Relaxed structures: P63/mmc Ti2AlC(0001) on P-6m2 WC(10-11)

9 cells of Ti2AlC(0001) on 7 of WC(10-11), with [4-510] along [1-543]; the film is strained by +4.7% and +1.3% in the plane and −1.4% along its normal. The learned potential PET-MAD placed the film on the substrate, for up to three pairs of terminations. DFT then relaxed up to 6 Å on each side of the interface, with the rest of the substrate held and the rest of the film rigid, and the same atoms of each slab alone.

The interface (18 Al, 67 C, 36 Ti and 49 W atoms), relaxed in r2SCAN+rVV10:
170
Lattice="-7.2623 3.7887 0 -5.8098 -7.5774 0 0 0 38.4" pbc="T T F"
C -8.717 -4.632 6.762
C -5.812 -4.632 6.762
C -10.17 -0.844 6.762
C -7.265 -0.844 6.762
C -4.36 -0.844 6.762
C -1.455 -0.844 6.762
C -5.812 2.945 6.762
W -7.26 -6.181 7.048
W -11.618 -2.392 7.048
W -8.713 -2.392 7.048
W -5.808 -2.392 7.048
W -2.903 -2.392 7.048
W -7.26 1.397 7.048
W -4.355 1.397 7.048
C -5.81 -6.72 8.604
C -10.168 -2.931 8.604
C -7.263 -2.931 8.604
C -4.358 -2.931 8.604
C -8.715 0.858 8.604
C -5.81 0.858 8.604
C -2.905 0.858 8.604
W -8.715 -4.554 8.897
W -5.811 -4.554 8.897
W -10.168 -0.765 8.897
W -7.263 -0.765 8.897
W -4.358 -0.765 8.897
W -1.453 -0.765 8.897
W -5.81 3.023 8.897
C -10.169 -5.065 10.5
C -7.264 -5.065 10.5
C -4.359 -5.065 10.5
C -8.716 -1.276 10.5
C -5.811 -1.276 10.5
C -2.906 -1.276 10.5
C -7.264 2.512 10.5
W -5.81 -6.676 10.804
W -10.167 -2.887 10.804
W -7.262 -2.887 10.804
W -4.357 -2.887 10.804
W -8.715 0.901 10.804
W -5.81 0.901 10.804
W -2.905 0.902 10.804
C -11.62 -3.396 12.383
C -8.715 -3.396 12.383
C -5.81 -3.396 12.383
C -2.905 -3.396 12.383
C -7.262 0.393 12.383
C -4.357 0.393 12.383
C -1.452 0.393 12.383
W -10.167 -5.011 12.696
W -7.262 -5.011 12.696
W -4.357 -5.011 12.696
W -8.715 -1.223 12.696
W -5.81 -1.223 12.696
W -2.905 -1.223 12.696
W -7.262 2.566 12.696
C -8.715 -5.51 14.263
C -5.808 -5.51 14.267
C -10.164 -1.722 14.273
C -7.26 -1.725 14.278
C -4.357 -1.727 14.274
C -1.453 -1.725 14.265
C -5.811 2.064 14.264
W -11.614 -3.338 14.565
W -8.707 -3.338 14.573
W -5.806 -3.34 14.578
W -2.904 -3.341 14.579
W -7.262 0.445 14.578
W -4.36 0.448 14.571
W -1.452 0.452 14.563
C -10.161 -3.837 16.125
C -7.251 -3.837 16.146
C -8.71 -0.062 16.149
C -5.811 -0.06 16.134
C -2.913 -0.051 16.116
C -7.264 3.744 16.112
C -4.351 -3.84 16.156
W -8.722 -5.452 16.457
W -5.804 -5.462 16.471
W -10.148 -1.685 16.486
W -7.245 -1.685 16.507
W -4.355 -1.672 16.492
W -1.461 -1.66 16.462
W -5.821 2.13 16.456
C -7.27 -5.976 18.07
C -11.601 -2.214 18.101
C -2.904 -2.115 18.133
C -4.376 1.646 18.072
C -7.284 1.674 18.085
C -8.68 -2.198 18.189
W -2.936 0.036 18.24
W -5.824 -7.558 18.258
W -10.147 -3.798 18.289
W -7.212 -3.831 18.304
W -4.267 -3.823 18.284
C -5.777 -2.168 18.273
W -8.679 0.026 18.256
W -5.829 0.047 18.255
Ti -4.741 1.599 20.345
Ti -7.818 1.968 20.349
Ti -7.482 -6.374 20.382
Ti -3.682 -1.467 20.392
Ti -11.704 -3.036 20.488
Ti -6.754 -1.096 20.479
Ti -5.65 -3.887 20.587
Ti -8.681 -3.465 20.574
Ti -9.842 -0.64 20.577
C -5.871 -5.743 21.646
C -8.927 -5.336 21.613
C -1.992 -0.722 21.567
C -5.062 -0.298 21.585
C -8.128 0.131 21.605
C -6.187 2.652 21.589
C -3.93 -3.215 21.68
C -10.084 -2.404 21.724
C -7.013 -2.801 21.75
Ti -2.244 -2.506 22.705
Ti -0.348 -0.017 22.696
Ti -3.392 0.409 22.663
Ti -6.449 0.837 22.675
Ti -4.221 -5.044 22.794
Ti -7.291 -4.656 22.786
Ti -10.364 -4.243 22.755
Ti -5.315 -2.069 22.768
Ti -8.4 -1.662 22.802
Al -7.545 -6.436 25.007
Al -5.609 -3.911 25.007
Al -8.675 -3.49 25.007
Al -11.741 -3.069 25.007
Al -3.672 -1.385 25.007
Al -6.738 -0.964 25.007
Al -9.805 -0.543 25.007
Al -4.802 1.562 25.007
Al -7.868 1.983 25.007
Ti -4.208 -5.044 27.223
Ti -7.275 -4.623 27.223
Ti -10.341 -4.202 27.223
Ti -2.272 -2.519 27.223
Ti -5.338 -2.098 27.223
Ti -8.404 -1.677 27.223
Ti -0.335 0.007 27.223
Ti -3.401 0.428 27.223
Ti -6.468 0.849 27.223
C -5.876 -5.747 28.35
C -8.943 -5.326 28.35
C -3.94 -3.221 28.35
C -7.006 -2.8 28.35
C -10.072 -2.379 28.35
C -2.003 -0.696 28.35
C -5.07 -0.275 28.35
C -8.136 0.146 28.35
C -6.199 2.672 28.35
Ti -7.544 -6.449 29.488
Ti -5.607 -3.923 29.488
Ti -8.673 -3.502 29.488
Ti -11.74 -3.081 29.488
Ti -3.671 -1.398 29.488
Ti -6.737 -0.977 29.488
Ti -9.803 -0.556 29.488
Ti -4.8 1.549 29.488
Ti -7.867 1.97 29.488
Al -4.212 -5.062 31.684
Al -7.278 -4.641 31.684
Al -10.344 -4.22 31.684
Al -2.275 -2.536 31.684
Al -5.341 -2.116 31.684
Al -8.408 -1.695 31.684
Al -0.338 -0.011 31.684
Al -3.405 0.41 31.684
Al -6.471 0.831 31.684

The strained slab of P63/mmc Ti2AlC(0001) alone (18 Al, 18 C and 36 Ti atoms), relaxed in r2SCAN+rVV10:
72
Lattice="-7.2623 3.7887 0 -5.8098 -7.5774 0 0 0 25.6" pbc="T T F"
Ti -7.503 -6.476 7.213
Ti -5.566 -3.95 7.213
Ti -8.632 -3.529 7.213
Ti -11.699 -3.108 7.213
Ti -3.629 -1.425 7.213
Ti -6.696 -1.004 7.213
Ti -9.762 -0.583 7.213
Ti -4.759 1.522 7.213
Ti -7.825 1.943 7.213
C -5.837 -5.772 8.283
C -8.904 -5.351 8.283
C -3.901 -3.246 8.283
C -6.967 -2.825 8.283
C -10.033 -2.404 8.283
C -1.964 -0.72 8.283
C -5.03 -0.299 8.283
C -8.097 0.122 8.283
C -6.16 2.647 8.283
Ti -4.17 -5.073 9.445
Ti -7.237 -4.652 9.445
Ti -10.303 -4.231 9.445
Ti -2.234 -2.548 9.445
Ti -5.3 -2.127 9.445
Ti -8.366 -1.706 9.445
Ti -0.297 -0.022 9.445
Ti -3.363 0.399 9.445
Ti -6.43 0.82 9.445
Al -7.516 -6.45 11.676
Al -5.579 -3.924 11.676
Al -8.646 -3.503 11.676
Al -11.712 -3.082 11.676
Al -3.643 -1.398 11.676
Al -6.709 -0.977 11.676
Al -9.775 -0.556 11.676
Al -4.773 1.549 11.676
Al -7.839 1.97 11.676
Ti -4.179 -5.058 13.892
Ti -7.245 -4.637 13.892
Ti -10.312 -4.216 13.892
Ti -2.243 -2.532 13.892
Ti -5.309 -2.111 13.892
Ti -8.375 -1.69 13.892
Ti -0.306 -0.006 13.892
Ti -3.372 0.415 13.892
Ti -6.439 0.836 13.892
C -5.847 -5.76 15.019
C -8.914 -5.339 15.019
C -3.911 -3.234 15.019
C -6.977 -2.814 15.019
C -10.043 -2.393 15.019
C -1.974 -0.709 15.019
C -5.04 -0.288 15.019
C -8.107 0.133 15.019
C -6.17 2.659 15.019
Ti -7.515 -6.462 16.157
Ti -5.578 -3.937 16.157
Ti -8.644 -3.516 16.157
Ti -11.711 -3.095 16.157
Ti -3.641 -1.411 16.157
Ti -6.708 -0.99 16.157
Ti -9.774 -0.569 16.157
Ti -4.771 1.536 16.157
Ti -7.837 1.957 16.157
Al -4.182 -5.075 18.354
Al -7.249 -4.654 18.354
Al -10.315 -4.234 18.354
Al -2.246 -2.55 18.354
Al -5.312 -2.129 18.354
Al -8.378 -1.708 18.354
Al -0.309 -0.024 18.354
Al -3.376 0.397 18.354
Al -6.442 0.818 18.354

The interface (18 Al, 67 C, 36 Ti and 49 W atoms), relaxed in r2SCAN+rVV10:
170
Lattice="-7.2623 3.7887 0 -5.8098 -7.5774 0 0 0 38.4" pbc="T T F"
C -8.717 -4.632 6.896
C -5.812 -4.632 6.896
C -10.17 -0.844 6.896
C -7.265 -0.844 6.896
C -4.36 -0.844 6.896
C -1.455 -0.844 6.896
C -5.812 2.945 6.896
W -7.26 -6.181 7.182
W -11.618 -2.392 7.182
W -8.713 -2.392 7.182
W -5.808 -2.392 7.182
W -2.903 -2.392 7.182
W -7.26 1.397 7.182
W -4.355 1.397 7.182
C -5.81 -6.72 8.739
C -10.168 -2.931 8.739
C -7.263 -2.931 8.739
C -4.358 -2.931 8.739
C -8.715 0.858 8.739
C -5.81 0.858 8.739
C -2.905 0.858 8.739
W -8.715 -4.554 9.031
W -5.811 -4.554 9.031
W -10.168 -0.765 9.031
W -7.263 -0.765 9.031
W -4.358 -0.765 9.031
W -1.453 -0.765 9.031
W -5.81 3.023 9.031
C -10.169 -5.065 10.634
C -7.264 -5.065 10.634
C -4.359 -5.065 10.634
C -8.716 -1.276 10.634
C -5.811 -1.276 10.634
C -2.906 -1.276 10.634
C -7.264 2.512 10.634
W -5.81 -6.676 10.938
W -10.167 -2.887 10.938
W -7.262 -2.887 10.938
W -4.357 -2.887 10.938
W -8.715 0.901 10.938
W -5.81 0.901 10.938
W -2.905 0.902 10.938
C -11.62 -3.396 12.517
C -8.715 -3.396 12.517
C -5.81 -3.396 12.517
C -2.905 -3.396 12.517
C -7.262 0.393 12.517
C -4.357 0.393 12.517
C -1.452 0.393 12.517
W -10.167 -5.011 12.831
W -7.262 -5.011 12.831
W -4.357 -5.011 12.831
W -8.715 -1.223 12.831
W -5.81 -1.223 12.831
W -2.905 -1.223 12.831
W -7.262 2.566 12.831
C -8.715 -5.513 14.406
C -5.81 -5.514 14.408
C -10.165 -1.727 14.407
C -7.264 -1.731 14.409
C -4.36 -1.731 14.403
C -1.452 -1.729 14.4
C -5.809 2.061 14.403
W -11.618 -3.336 14.709
W -8.716 -3.339 14.714
W -5.815 -3.341 14.709
W -2.905 -3.343 14.701
W -7.26 0.445 14.703
W -4.358 0.447 14.698
W -1.451 0.452 14.699
C -7.267 -3.85 16.303
C -10.167 -3.844 16.291
C -4.359 -3.847 16.275
C -8.711 -0.057 16.276
C -5.814 -0.06 16.275
C -2.909 -0.059 16.252
C -7.26 3.736 16.276
W -8.724 -5.471 16.609
W -5.815 -5.466 16.614
W -10.168 -1.664 16.619
W -7.273 -1.673 16.627
W -4.359 -1.675 16.598
W -1.441 -1.672 16.581
W -5.807 2.11 16.592
C -2.897 -2.168 18.132
C -7.268 -5.972 18.198
C -11.624 -2.153 18.2
C -5.839 -2.192 18.218
C -8.728 -2.146 18.211
C -7.236 1.617 18.183
C -4.377 1.626 18.22
W -10.16 -3.797 18.412
W -7.302 -3.821 18.429
W -4.378 -3.775 18.384
W -8.721 0.045 18.407
W -5.781 -0.014 18.402
W -2.869 -0.028 18.365
W -7.218 3.758 18.409
Al -5.488 2.11 20.165
Al -7.465 -5.99 20.271
Al -8.841 -2.293 20.293
Al -11.709 -2.169 20.271
Al -1.312 -1.318 20.308
Al -5.917 -2.575 20.352
Al -3.023 -3.518 20.621
Al -4.148 -0.53 20.569
Al -7.243 -0.088 20.62
Ti -6.242 -4.844 22.521
Ti -9.357 -4.476 22.468
Ti -12.473 -4.042 22.473
Ti -10.449 -1.5 22.649
Ti -2.457 0.161 22.576
Ti -5.525 0.623 22.617
Ti -4.35 -2.319 22.669
Ti -7.399 -1.893 22.653
Ti -8.58 1.037 22.666
C -7.693 -3.769 23.642
C -10.761 -3.358 23.632
C -6.561 -6.678 23.654
C -4.622 -4.174 23.732
C -3.823 1.329 23.692
C -6.897 1.758 23.739
C -2.7 -1.622 23.789
C -5.759 -1.202 23.788
C -8.816 -0.798 23.79
Ti -4.902 -6.017 24.802
Ti -7.957 -5.556 24.789
Ti -6.039 -3.067 24.849
Ti -9.095 -2.666 24.82
Ti -1.017 -0.897 24.84
Ti -5.218 2.462 24.805
Ti -2.97 -3.469 24.89
Ti -4.095 -0.484 24.871
Ti -7.156 -0.078 24.886
Al -6.304 -4.84 27.097
Al -9.37 -4.419 27.097
Al -12.437 -3.998 27.097
Al -4.368 -2.314 27.097
Al -7.434 -1.893 27.097
Al -10.5 -1.472 27.097
Al -2.431 0.212 27.097
Al -5.497 0.633 27.097
Al -8.564 1.053 27.097
Ti -4.901 -5.978 29.317
Ti -7.968 -5.557 29.317
Ti -2.965 -3.453 29.317
Ti -6.031 -3.031 29.317
Ti -9.097 -2.611 29.317
Ti -1.028 -0.927 29.317
Ti -4.094 -0.506 29.317
Ti -7.161 -0.085 29.317
Ti -5.224 2.441 29.317
C -6.568 -6.679 30.459
C -4.631 -4.154 30.459
C -7.698 -3.733 30.459
C -10.764 -3.312 30.459
C -2.695 -1.628 30.459
C -5.761 -1.207 30.459
C -8.827 -0.786 30.459
C -3.825 1.319 30.459
C -6.891 1.74 30.459
Ti -6.299 -4.857 31.529
Ti -9.365 -4.437 31.529
Ti -12.431 -4.016 31.529
Ti -4.362 -2.332 31.529
Ti -7.428 -1.911 31.529
Ti -10.495 -1.49 31.529
Ti -2.426 0.194 31.529
Ti -5.492 0.615 31.529
Ti -8.558 1.036 31.529

The strained slab of P63/mmc Ti2AlC(0001) alone (18 Al, 18 C and 36 Ti atoms), relaxed in r2SCAN+rVV10:
72
Lattice="-7.2623 3.7887 0 -5.8098 -7.5774 0 0 0 25.6" pbc="T T F"
Al -4.919 -6.011 7.229
Al -7.985 -5.589 7.229
Al -2.982 -3.484 7.229
Al -6.049 -3.063 7.229
Al -9.115 -2.642 7.229
Al -1.046 -0.957 7.229
Al -4.112 -0.537 7.229
Al -7.179 -0.116 7.229
Al -5.242 2.41 7.229
Ti -6.325 -4.873 9.405
Ti -9.391 -4.452 9.405
Ti -12.457 -4.031 9.405
Ti -4.388 -2.347 9.404
Ti -7.454 -1.926 9.405
Ti -10.521 -1.505 9.404
Ti -2.451 0.179 9.405
Ti -5.518 0.6 9.405
Ti -8.584 1.021 9.404
C -6.595 -6.695 10.549
C -4.658 -4.169 10.549
C -7.725 -3.748 10.549
C -10.791 -3.327 10.549
C -2.722 -1.643 10.549
C -5.788 -1.222 10.549
C -8.855 -0.802 10.549
C -3.852 1.303 10.549
C -6.918 1.724 10.549
Ti -4.929 -5.992 11.659
Ti -7.995 -5.571 11.659
Ti -2.993 -3.466 11.659
Ti -6.059 -3.045 11.659
Ti -9.125 -2.624 11.659
Ti -1.056 -0.94 11.659
Ti -4.122 -0.519 11.659
Ti -7.189 -0.098 11.659
Ti -5.252 2.428 11.659
Al -6.333 -4.851 13.923
Al -9.399 -4.43 13.923
Al -12.466 -4.009 13.923
Al -4.396 -2.325 13.923
Al -7.463 -1.904 13.923
Al -10.529 -1.483 13.923
Al -2.46 0.201 13.923
Al -5.526 0.622 13.923
Al -8.592 1.043 13.923
Ti -4.93 -5.989 16.143
Ti -7.996 -5.568 16.143
Ti -2.994 -3.463 16.143
Ti -6.06 -3.042 16.143
Ti -9.126 -2.621 16.143
Ti -1.057 -0.937 16.143
Ti -4.123 -0.516 16.143
Ti -7.189 -0.095 16.143
Ti -5.253 2.43 16.143
C -6.597 -6.69 17.286
C -4.66 -4.164 17.286
C -7.727 -3.743 17.286
C -10.793 -3.322 17.286
C -2.724 -1.638 17.286
C -5.79 -1.218 17.286
C -8.856 -0.797 17.286
C -3.853 1.308 17.286
C -6.92 1.729 17.286
Ti -6.328 -4.868 18.355
Ti -9.394 -4.447 18.355
Ti -12.46 -4.026 18.355
Ti -4.391 -2.342 18.355
Ti -7.457 -1.921 18.355
Ti -10.524 -1.5 18.355
Ti -2.454 0.183 18.355
Ti -5.521 0.604 18.355
Ti -8.587 1.025 18.355
